Relaxed structures from a DFT study of these cases:
- WCl5 adsorbed on a full inhibitor layer of aniline (bound by aniline → C6H6N* + ½ H2; 4.5 per nm²) on bare TiN(100)
- the reaction [C6H6N]* + WCl5 → Cl* + [C6H6N]WCl4 at a full inhibitor layer of aniline (bound by aniline → C6H6N* + ½ H2; 4.5 per nm²) on bare TiN(100)
- the reaction WCl5 → WCl4* + Cl* at a full inhibitor layer of aniline (bound by aniline → C6H6N* + ½ H2; 4.5 per nm²) on bare TiN(100)
- WCl5 adsorbed on a full inhibitor layer of aniline (bound by aniline → C6H6N* + ½ H2; 4.5 per nm²), less one molecule per cell, on bare TiN(100)
- the reaction WCl5 → WCl4* + Cl* at a full inhibitor layer of aniline (bound by aniline → C6H6N* + ½ H2; 4.5 per nm²), less one molecule per cell, on bare TiN(100)

They can include metastable forms and reference structures, such as a clean host or a free molecule. Learned potentials proposed many of the starting structures, and made any amorphous part.

A slab (C42Cl5H42N87Ti80W, net moment 0.8 μB), relaxed in r2SCAN+rVV10 with the first 80 atoms held:
257
Lattice="13.3585 0 0 0 13.3585 0 0 0 30" pbc="T T F"
N 0 0 6
N 6.679 0 6
Ti 4.676 0.668 6
Ti 11.355 0.668 6
N 2.672 1.336 6
N 9.351 1.336 6
Ti 0.668 2.004 6
Ti 7.347 2.004 6
N 5.343 2.672 6
N 12.023 2.672 6
Ti 3.34 3.34 6
Ti 10.019 3.34 6
N 1.336 4.008 6
N 8.015 4.008 6
Ti 6.011 4.676 6
Ti 12.691 4.676 6
N 4.008 5.343 6
N 10.687 5.343 6
Ti 2.004 6.011 6
Ti 8.683 6.011 6
N 0 6.679 6
N 6.679 6.679 6
Ti 4.676 7.347 6
Ti 11.355 7.347 6
N 2.672 8.015 6
N 9.351 8.015 6
Ti 0.668 8.683 6
Ti 7.347 8.683 6
N 5.343 9.351 6
N 12.023 9.351 6
Ti 3.34 10.019 6
Ti 10.019 10.019 6
N 1.336 10.687 6
N 8.015 10.687 6
Ti 6.011 11.355 6
Ti 12.691 11.355 6
N 4.008 12.023 6
N 10.687 12.023 6
Ti 2.004 12.691 6
Ti 8.683 12.691 6
Ti 0 0 8.112
Ti 6.679 0 8.112
N 4.676 0.668 8.112
N 11.355 0.668 8.112
Ti 2.672 1.336 8.112
Ti 9.351 1.336 8.112
N 0.668 2.004 8.112
N 7.347 2.004 8.112
Ti 5.343 2.672 8.112
Ti 12.023 2.672 8.112
N 3.34 3.34 8.112
N 10.019 3.34 8.112
Ti 1.336 4.008 8.112
Ti 8.015 4.008 8.112
N 6.011 4.676 8.112
N 12.691 4.676 8.112
Ti 4.008 5.343 8.112
Ti 10.687 5.343 8.112
N 2.004 6.011 8.112
N 8.683 6.011 8.112
Ti 0 6.679 8.112
Ti 6.679 6.679 8.112
N 4.676 7.347 8.112
N 11.355 7.347 8.112
Ti 2.672 8.015 8.112
Ti 9.351 8.015 8.112
N 0.668 8.683 8.112
N 7.347 8.683 8.112
Ti 5.343 9.351 8.112
Ti 12.023 9.351 8.112
N 3.34 10.019 8.112
N 10.019 10.019 8.112
Ti 1.336 10.687 8.112
Ti 8.015 10.687 8.112
N 6.011 11.355 8.112
N 12.691 11.355 8.112
Ti 4.008 12.023 8.112
Ti 10.687 12.023 8.112
N 2.004 12.691 8.112
N 8.683 12.691 8.112
Ti 4.702 0.655 10.214
Ti 11.387 0.656 10.221
N 2.674 1.332 10.244
N 9.359 1.329 10.24
Ti 0.656 2.033 10.229
Ti 7.349 2.012 10.227
N 5.34 2.679 10.233
Ti 10.012 3.346 10.221
Ti 3.318 3.354 10.217
N 1.34 4.008 10.249
Ti 6.055 4.687 10.225
Ti 12.724 4.67 10.226
N 4.005 5.344 10.243
N 10.685 5.347 10.248
Ti 1.952 6.008 10.214
Ti 8.632 5.99 10.218
Ti 4.707 7.325 10.21
Ti 11.389 7.34 10.219
N 2.672 8.01 10.232
N 9.357 8.007 10.243
Ti 0.649 8.691 10.23
Ti 7.35 8.682 10.221
N 5.339 9.357 10.237
Ti 3.318 10.031 10.218
Ti 10.016 10.044 10.223
N 8.019 10.677 10.249
Ti 6.053 11.371 10.217
N 4.01 12.024 10.24
Ti 1.969 12.682 10.218
Ti 8.655 12.673 10.228
N 0.003 0 10.263
N 6.682 0.009 10.251
N 12.017 2.677 10.264
N 8.02 3.999 10.251
N 6.677 6.684 10.255
N 13.354 6.681 10.26
N 12.015 9.355 10.27
N 1.334 10.681 10.263
N 10.691 12.025 10.266
Ti 12.703 11.345 10.399
Ti 2.685 1.353 12.24
Ti 9.348 1.353 12.219
Ti 5.356 2.666 12.214
Ti 3.999 5.349 12.23
Ti 10.669 5.339 12.23
Ti 2.683 8.021 12.207
Ti 9.334 8.01 12.219
Ti 5.341 9.338 12.217
Ti 4.014 12.027 12.222
N 4.651 0.673 12.314
N 11.353 0.678 12.268
N 0.692 2.028 12.29
N 7.353 2.006 12.332
N 3.37 3.34 12.316
N 10.006 3.341 12.298
N 6.001 4.679 12.333
N 12.683 4.687 12.327
N 2.021 6.025 12.317
N 8.687 6.012 12.338
N 4.64 7.349 12.312
N 11.326 7.323 12.309
N 0.684 8.673 12.33
N 7.342 8.673 12.316
N 3.371 10.011 12.338
N 10.009 10.003 12.298
N 6.002 11.363 12.328
N 2.037 12.691 12.315
N 8.664 12.699 12.286
Ti 0.027 0.02 12.412
Ti 12.008 9.31 12.401
N 12.695 11.347 12.408
Ti 10.655 12.047 12.397
Ti 12.024 2.676 12.455
Ti 1.385 4.004 12.536
Ti 6.638 6.67 12.516
Ti 1.368 10.677 12.483
Ti 8.005 10.659 12.527
Ti 6.661 13.356 12.523
Ti 8.033 3.994 12.586
Ti 13.342 6.645 12.552
H 3.36 2.079 14.372
H 2.375 8.258 14.396
N 6.591 0.204 14.485
N 1.486 4.008 14.475
N 8.006 4.026 14.533
N 13.321 6.74 14.504
N 6.497 6.857 14.479
H 8.988 8.112 14.508
N 8.031 10.635 14.462
W 12.748 11.43 14.507
H 4.993 4.623 14.633
N 1.474 10.816 14.613
H 5.379 11.189 14.609
Cl 11.841 2.564 14.7
H 11.388 4.935 14.704
H 0.619 7.481 14.745
H 7.77 11.578 14.748
Cl 0.329 0.21 14.79
H 7.064 1.065 14.757
H 9.278 1.665 14.751
H 0.927 4.779 14.839
H 7.619 4.942 14.77
H 7.035 7.674 14.761
Cl 11.852 9.253 14.79
H 1.905 11.727 14.789
Cl 10.519 12.373 14.755
C 2.746 2.085 15.273
C 2.386 8.649 15.409
C 1.802 3.111 15.463
C 8.9 8.601 15.479
C 5.09 5.178 15.564
C 11.647 5.413 15.64
C 5.85 6.363 15.591
C 8.424 9.917 15.564
C 1.959 9.954 15.644
C 5.441 11.706 15.559
C 6.054 12.972 15.61
C 8.927 2.086 15.689
C 8.254 3.318 15.692
C 12.635 6.398 15.654
H 3.73 0.37 16.093
H 3.092 6.796 16.225
C 3.01 1.157 16.272
C 2.789 7.813 16.441
H 9.65 6.875 16.49
C 9.286 7.888 16.6
C 1.173 3.191 16.722
H 4.013 3.714 16.693
C 4.562 4.645 16.733
H 4.646 10.059 16.657
C 5.043 11.064 16.72
H 9.828 0.519 16.831
H 10.402 4.107 16.78
C 11.096 4.934 16.82
C 6.004 7.012 16.835
C 8.37 10.496 16.849
C 6.15 0.247 16.864
H 6.566 1.245 16.921
C 9.262 1.441 16.87
C 7.879 3.844 16.945
H 0.445 3.977 16.892
C 12.935 7.006 16.891
H 0.272 7.833 16.923
H 6.567 7.938 16.879
H 8.02 11.518 16.947
Cl 12.58 11.453 16.908
H 7.374 4.8 16.985
C 2.031 10.433 16.955
H 1.778 11.466 17.151
C 2.361 1.235 17.496
C 1.447 2.266 17.713
C 2.764 8.279 17.748
C 9.218 8.474 17.857
C 4.759 5.277 17.956
C 11.447 5.495 18.041
C 5.481 6.467 17.993
C 2.397 9.595 17.996
C 8.763 9.785 17.969
C 5.176 11.687 17.957
C 5.714 12.969 18.014
C 8.897 1.984 18.097
C 8.19 3.183 18.121
C 12.347 6.559 18.06
H 2.569 0.506 18.27
H 3.039 7.618 18.559
H 0.928 2.34 18.662
H 9.53 7.916 18.731
H 4.356 4.842 18.862
H 5.639 6.983 18.934
H 8.719 10.266 18.939
H 4.865 11.176 18.86
H 5.805 0.124 18.965
H 9.162 1.476 19.017
H 11.013 5.115 18.958
H 12.601 7.046 18.995
H 2.403 9.983 19.008
H 7.891 3.624 19.066
